Relaxed structures: Fm-3m HfO2(111) on P21/c SrBiO3(011)

6 cells of HfO2(111) on 1 of SrBiO3(011), with [1-21] along [100]; the film is strained by −2.1% and −3.8% in the plane and +3.8% along its normal. The learned potential PET-MAD placed the film on the substrate, for up to three pairs of terminations. DFT then relaxed up to 6 Å on each side of the interface, with the rest of the substrate held and the rest of the film rigid, and the same atoms of each slab alone.

The interface (20 Bi, 42 Hf, 144 O and 20 Sr atoms), relaxed in r2SCAN+rVV10:
226
Lattice="5.9366 0 0 0 10.4571 0 0 0 60.48" pbc="T T F"
Bi 2.872 5.612 7.177
O 4.181 4.187 7.884
Sr 3.034 1.825 8.217
O 3.545 7.275 8.184
O 0.677 2.35 8.41
O 1.294 9.561 8.416
O 4.265 10.219 8.411
O 1.332 5.378 8.562
Sr 5.91 7.576 8.664
Bi 5.843 3.9 9.439
Bi 2.956 9.067 9.448
Sr 5.903 0.493 10.169
O 4.305 2.64 10.185
O 5.212 5.641 10.371
O 1.847 7.745 10.686
O 4.66 8.673 10.696
O 2.425 0.219 10.795
Sr 2.804 5.452 10.942
O 1.183 3.47 11.074
Bi 3.003 2.057 11.94
Bi 5.913 7.309 11.996
O 4.83 0.921 12.701
Sr 3.046 9.216 12.923
O 3.585 4.031 13.023
O 1.25 5.849 13.207
O 4.075 6.943 13.274
Sr 0.078 3.624 13.426
O 0.617 8.961 13.437
O 1.718 1.33 13.718
Bi 0 0.29 14.411
Bi 2.968 5.519 14.411
O 4.218 9.708 15.105
O 5.32 2.077 15.386
Sr 5.859 7.413 15.397
O 1.862 4.094 15.549
O 4.687 5.188 15.616
O 2.352 7.007 15.8
Sr 2.891 1.822 15.899
O 1.107 10.117 16.121
Bi 0 3.728 16.893
Bi 2.968 8.956 16.893
O 4.83 7.796 17.664
Sr 3.046 5.633 17.886
O 3.585 0.449 17.985
O 1.25 2.267 18.169
O 4.075 3.361 18.237
Sr 0.078 0.042 18.389
O 0.617 5.378 18.399
O 1.718 8.204 18.681
Bi 2.968 1.936 19.374
Bi 0 7.165 19.374
O 4.218 6.125 20.067
O 5.32 8.952 20.349
Sr 5.859 3.831 20.359
O 1.862 0.512 20.511
O 4.687 1.606 20.579
O 2.352 3.424 20.763
Sr 2.891 8.697 20.862
O 1.107 6.534 21.084
Bi 0 0.145 21.855
Bi 2.968 5.374 21.855
O 4.83 4.213 22.627
Sr 3.046 2.051 22.849
O 3.585 7.323 22.948
O 1.25 9.142 23.132
O 4.075 10.235 23.2
O 0.617 1.796 23.362
Sr 0.078 6.916 23.351
O 1.718 4.622 23.644
Bi 0 3.583 24.337
Bi 2.968 8.811 24.337
O 4.218 2.543 25.03
Sr 5.859 0.248 25.322
O 5.32 5.369 25.312
O 1.862 7.387 25.474
O 4.687 8.48 25.542
O 2.352 10.299 25.726
Sr 2.891 5.114 25.825
O 1.107 2.952 26.047
Bi 2.965 1.781 26.789
Bi 0.007 7.007 26.886
O 4.852 0.657 27.565
O 3.535 3.765 27.909
O 1.309 5.499 27.891
Sr 3.039 8.906 27.863
Sr 5.934 3.408 28.114
O 4.043 6.667 28.195
O 0.64 8.608 28.492
O 1.745 0.836 28.555
Bi 5.929 0.008 29.276
Bi 2.904 5.239 29.304
O 4.284 9.543 30.019
O 5.317 1.913 30.131
O 1.797 3.51 30.139
O 4.889 4.934 30.236
Sr 5.756 7.327 30.536
Sr 3.004 1.263 30.62
O 2.094 6.43 30.699
O 1.071 10.063 31.258
Bi 0.075 3.543 31.351
O 3.208 0.49 32.949
O 0.265 7.954 33.085
Hf 1.321 10.11 33.169
O 0.556 1.686 33.331
O 3.516 3.288 33.472
O 0.497 4.949 33.536
O 3.56 6.492 33.53
Hf 1.561 6.716 34.209
Hf 4.43 1.423 34.259
Hf 4.517 8.253 34.305
O 2.48 8.655 34.271
Hf 4.489 4.885 34.429
O 5.436 10.075 34.392
Hf 1.56 3.14 34.487
O 2.574 1.533 35.228
O 5.477 3.141 35.193
O 2.454 4.916 35.205
O 5.526 6.698 35.221
O 1.717 6.912 36.411
O 4.416 8.562 36.445
O 4.627 1.259 36.509
O 4.523 4.932 36.577
O 1.535 3.18 36.658
O 1.521 10.079 36.675
Hf 2.547 1.378 37.282
Hf 5.498 3.139 37.334
Hf 2.557 4.945 37.328
Hf 5.521 6.69 37.326
Hf 2.539 8.476 37.495
Hf 5.558 10.159 37.498
O 3.548 3.158 38.096
O 0.585 5.026 38.072
O 0.563 1.448 38.19
O 3.577 6.695 38.155
O 0.513 8.352 38.202
O 3.557 10.178 38.238
O 2.577 1.448 39.648
O 5.545 3.191 39.648
O 2.577 4.934 39.648
O 5.545 6.677 39.648
O 2.577 8.42 39.648
O 5.545 10.163 39.648
Hf 0.591 1.448 40.429
Hf 3.56 3.191 40.429
Hf 0.591 4.934 40.429
Hf 3.56 6.677 40.429
Hf 0.591 8.42 40.429
Hf 3.56 10.162 40.429
O 4.543 1.448 41.207
O 1.575 3.191 41.207
O 4.543 4.934 41.207
O 1.575 6.677 41.207
O 4.543 8.419 41.207
O 1.575 10.162 41.207
O 0.598 1.448 42.668
O 3.567 3.191 42.668
O 0.598 4.934 42.668
O 3.567 6.677 42.668
O 0.598 8.42 42.668
O 3.567 10.163 42.668
Hf 4.549 1.448 43.449
Hf 1.581 3.191 43.449
Hf 4.549 4.934 43.449
Hf 1.581 6.677 43.449
Hf 4.549 8.42 43.449
Hf 1.581 10.162 43.449
O 2.564 1.448 44.228
O 5.532 3.191 44.228
O 2.564 4.934 44.228
O 5.532 6.677 44.228
O 2.564 8.419 44.228
O 5.532 10.162 44.228
O 4.556 1.448 45.689
O 1.588 3.191 45.689
O 4.556 4.934 45.689
O 1.588 6.677 45.689
O 4.556 8.42 45.689
O 1.588 10.163 45.689
Hf 2.57 1.448 46.47
Hf 5.538 3.191 46.47
Hf 2.57 4.934 46.47
Hf 5.538 6.677 46.47
Hf 2.57 8.42 46.47
Hf 5.538 10.162 46.47
O 0.585 1.448 47.248
O 3.553 3.191 47.248
O 0.585 4.934 47.248
O 3.553 6.677 47.248
O 0.585 8.419 47.248
O 3.553 10.162 47.248
O 2.59 1.448 48.719
O 5.558 3.19 48.719
O 2.59 4.933 48.719
O 5.558 6.676 48.719
O 2.59 8.419 48.719
O 5.558 10.162 48.719
Hf 0.61 1.446 49.5
Hf 3.578 3.189 49.5
Hf 0.609 4.932 49.5
Hf 3.578 6.675 49.5
Hf 0.609 8.418 49.5
Hf 3.578 10.161 49.5
O 4.561 1.447 50.286
O 1.592 3.19 50.286
O 4.561 4.933 50.286
O 1.592 6.676 50.286
O 4.561 8.418 50.286
O 1.592 10.161 50.286
O 0.629 1.447 51.702
O 3.598 3.19 51.702
O 0.629 4.933 51.702
O 3.598 6.676 51.702
O 0.629 8.418 51.702
O 3.598 10.161 51.702
Hf 4.574 1.446 52.482
Hf 1.605 3.188 52.482
Hf 4.574 4.931 52.482
Hf 1.605 6.674 52.482
Hf 4.574 8.417 52.482
Hf 1.606 10.16 52.482
O 2.606 1.448 53.338
O 5.575 3.191 53.338
O 2.606 4.934 53.338
O 5.575 6.677 53.338
O 2.606 8.42 53.338
O 5.575 10.163 53.338

The strained slab of Fm-3m HfO2(111) alone (42 Hf and 84 O atoms), relaxed in r2SCAN+rVV10:
126
Lattice="5.9366 0 0 0 10.4571 0 0 0 33.6" pbc="T T F"
O 0.541 1.454 6.905
O 3.51 3.197 6.905
O 0.541 4.94 6.905
O 3.51 6.683 6.906
O 0.541 8.425 6.905
O 3.51 10.168 6.906
Hf 4.513 1.454 7.756
Hf 1.544 3.196 7.756
Hf 4.512 4.94 7.756
Hf 1.543 6.682 7.756
Hf 4.512 8.425 7.755
Hf 1.544 10.167 7.756
O 2.518 1.454 8.537
O 5.488 3.197 8.537
O 2.519 4.939 8.537
O 5.487 6.682 8.538
O 2.518 8.425 8.537
O 5.488 10.168 8.538
O 4.526 1.454 9.956
O 1.558 3.197 9.957
O 4.525 4.94 9.956
O 1.558 6.682 9.957
O 4.525 8.426 9.956
O 1.558 10.169 9.957
Hf 2.542 1.454 10.745
Hf 5.51 3.197 10.744
Hf 2.542 4.94 10.744
Hf 5.51 6.682 10.744
Hf 2.542 8.425 10.744
Hf 5.51 10.168 10.743
O 0.559 1.454 11.529
O 3.528 3.197 11.529
O 0.559 4.94 11.529
O 3.528 6.683 11.529
O 0.559 8.426 11.528
O 3.528 10.169 11.529
O 2.566 1.455 13
O 5.534 3.198 13
O 2.566 4.94 13
O 5.534 6.683 13
O 2.566 8.426 13
O 5.534 10.169 13
Hf 0.58 1.455 13.781
Hf 3.548 3.197 13.781
Hf 0.58 4.94 13.781
Hf 3.548 6.683 13.781
Hf 0.58 8.426 13.781
Hf 3.548 10.169 13.781
O 4.532 1.454 14.559
O 1.563 3.197 14.559
O 4.532 4.94 14.559
O 1.563 6.683 14.559
O 4.532 8.426 14.559
O 1.563 10.169 14.559
O 0.587 1.455 16.02
O 3.555 3.198 16.02
O 0.587 4.94 16.02
O 3.555 6.683 16.02
O 0.587 8.426 16.02
O 3.555 10.169 16.02
Hf 4.538 1.455 16.801
Hf 1.569 3.197 16.801
Hf 4.538 4.94 16.801
Hf 1.569 6.683 16.801
Hf 4.538 8.426 16.801
Hf 1.569 10.169 16.801
O 2.553 1.454 17.579
O 5.521 3.197 17.579
O 2.553 4.94 17.579
O 5.521 6.683 17.579
O 2.553 8.426 17.579
O 5.521 10.169 17.579
O 4.545 1.455 19.041
O 1.577 3.198 19.041
O 4.545 4.94 19.041
O 1.577 6.683 19.041
O 4.545 8.426 19.041
O 1.576 10.169 19.041
Hf 2.559 1.455 19.822
Hf 5.527 3.197 19.822
Hf 2.559 4.94 19.822
Hf 5.527 6.683 19.822
Hf 2.559 8.426 19.822
Hf 5.527 10.169 19.822
O 0.574 1.454 20.6
O 3.542 3.197 20.6
O 0.574 4.94 20.6
O 3.542 6.683 20.6
O 0.574 8.426 20.6
O 3.542 10.169 20.6
O 2.579 1.454 22.071
O 5.547 3.197 22.071
O 2.579 4.94 22.071
O 5.547 6.682 22.071
O 2.579 8.425 22.071
O 5.547 10.168 22.071
Hf 0.598 1.453 22.852
Hf 3.567 3.196 22.852
Hf 0.598 4.938 22.852
Hf 3.567 6.681 22.852
Hf 0.598 8.424 22.852
Hf 3.567 10.167 22.852
O 4.549 1.453 23.638
O 1.581 3.196 23.638
O 4.549 4.939 23.638
O 1.581 6.682 23.638
O 4.549 8.425 23.638
O 1.581 10.168 23.638
O 0.618 1.453 25.054
O 3.587 3.196 25.054
O 0.618 4.939 25.054
O 3.587 6.682 25.054
O 0.618 8.425 25.054
O 3.586 10.168 25.054
Hf 4.563 1.452 25.834
Hf 1.594 3.195 25.834
Hf 4.563 4.938 25.834
Hf 1.594 6.68 25.834
Hf 4.563 8.423 25.834
Hf 1.594 10.166 25.834
O 2.595 1.455 26.689
O 5.564 3.198 26.689
O 2.595 4.94 26.689
O 5.564 6.683 26.689
O 2.595 8.426 26.689
O 5.563 10.169 26.689
